Crystal record: Cs4Cu3AgPo4 (I-42m)

Cs4Cu3AgPo4 was modelled from KAgPo (P4/nmm; itself a constructed crystal) by replacing K by Cs, then replacing 75% of the Ag by Cu in an ordered pattern.

Method
The geometry is from r2SCAN (our DFT code, 600 eV cutoff) under symmetry constraints. Single-point runs followed with the hybrid HSE06 (VASP). Values from PBEsol (our DFT code) and the machine-learned potential PET-MAD-S 1.6 follow a separate relaxation.

Computing times, on virtual CPUs of a shared Intel Xeon server
Method | k-points | One run
r2SCAN (our DFT code) | 4×4×4 | 2.1 min on 2 CPUs
PBEsol (our DFT code) | 4×4×4 | 95 s on 2 CPUs
SCAN+rVV10 (VASP) | 4×4×4 | not given
r2SCAN+D3(BJ)-ATM (our DFT code) | 4×4×4 | 2 min on 2 CPUs
HSE06 (VASP) | 2×2×2 | not given
PBEsol0 (VASP) | 2×2×2 | not given
PET-MAD-S 1.6 | n/a | under 1 s on 1 CPU
One run is the wall time to compute the 12-atom cell from scratch, at fixed geometry with those k-points, plus any analysis of its bands, orbitals and charges, which differs between methods.

Spin-orbit coupling splits the 6p bands of Po by 2 eV or more, so the gaps, masses and densities of states of a method without it are rough.

Structure
The crystal is tetragonal (I-42m). Its primitive cell in extended XYZ format, in Å:
12
Lattice="5.0139 -5.0139 0 5.0139 5.0139 0 -5.0139 0 8.5159" pbc="T T T"
Cs 7.521 0.057 2.816
Cs 2.507 -0.057 2.816
Cs -0.057 -2.507 5.7
Cs 0.057 2.507 5.7
Cu 0 0 0
Cu 5.014 0 0
Cu 2.507 2.507 0
Ag 2.507 -2.507 0
Po -2.507 0.11 7.096
Po 2.507 -0.11 7.096
Po 4.904 2.507 1.42
Po 5.124 -2.507 1.42

Properties
Property | r2SCAN | HSE06 | PBEsol | PET-MAD-S 1.6
Band gap (eV) | 0.51 | 0.98 | 0.14 | n/a
Formation energy (eV/atom) | −0.478 | n/a | −0.352 | −0.502
Volume per atom (Å³) | 35.68 | n/a | 33.86 | 35.15
Harmonic-mean electron mass (m_e) | 0.214 | n/a | n/a | n/a

In r2SCAN the gap is nearly direct in this ordered cell; the valence edge is mainly Po p and Cu d. The hybrid PBEsol0 in the program VASP disagrees on the band gap, giving 1.51 eV.

Stability
At 0 K, r2SCAN finds a vibration that is very soft or unstable.